Relaxed structures from a DFT study of atomic N adsorbed on bare α-MoO3(010)

They can include metastable forms and reference structures, such as a clean host or a free molecule. Learned potentials proposed many of the starting structures, and made any amorphous part.

A slab (Mo18NO54, net moment 1 μB), relaxed in r2SCAN+rVV10 with the first 27 atoms held:
73
Lattice="11.0355 0 0 0 11.7096 0 0 0 23" pbc="T T F"
O 2.753 3.767 5
O 6.432 3.767 5
O 10.111 3.767 5
O 2.753 7.671 5
O 6.432 7.671 5
O 10.111 7.671 5
O 2.753 11.574 5
O 6.432 11.574 5
O 10.111 11.574 5
Mo 2.754 3.602 6.657
Mo 6.432 3.602 6.657
Mo 10.111 3.602 6.657
Mo 2.754 7.505 6.657
Mo 6.432 7.505 6.657
Mo 10.111 7.505 6.657
Mo 2.754 11.409 6.657
Mo 6.432 11.409 6.657
Mo 10.111 11.409 6.657
O 2.754 1.868 6.876
O 6.432 1.868 6.876
O 10.111 1.868 6.876
O 2.754 5.771 6.876
O 6.432 5.771 6.876
O 10.111 5.771 6.876
O 2.754 9.674 6.876
O 6.432 9.674 6.876
O 10.111 9.674 6.876
O 4.588 11.708 7.143
O 8.279 11.707 7.146
O 0.914 3.861 7.206
O 4.589 3.899 7.191
O 8.274 3.899 7.19
O 0.914 7.776 7.213
O 4.589 7.802 7.191
O 8.275 7.803 7.19
O 0.917 11.665 7.323
O 6.431 3.92 9.032
O 10.115 3.878 9.046
O 2.741 7.802 9.036
O 6.431 7.771 9.033
O 10.119 7.797 9.035
O 2.829 11.685 8.958
O 6.431 11.699 8.981
O 10.031 11.687 8.975
O 2.744 3.87 9.055
O 4.611 2.041 9.346
O 8.248 2.041 9.349
O 4.566 5.918 9.335
O 8.29 5.92 9.334
O 4.617 9.815 9.342
O 8.245 9.815 9.344
O 0.901 1.873 9.4
O 0.917 5.78 9.384
O 0.906 9.747 9.41
Mo 0.905 11.474 9.463
Mo 4.597 0.297 9.559
Mo 8.257 0.297 9.563
Mo 0.911 3.632 9.606
Mo 4.592 4.182 9.579
Mo 8.272 4.184 9.577
Mo 0.913 7.52 9.579
Mo 4.594 8.085 9.57
Mo 8.268 8.084 9.57
O 4.613 0.118 11.215
O 8.255 0.119 11.22
O 4.604 4.04 11.238
O 8.266 4.04 11.236
O 0.907 7.738 11.231
O 4.591 7.921 11.228
O 8.273 7.92 11.228
N 1.569 0.005 11.315
O 0.897 3.802 11.261
O 0.305 11.696 11.36
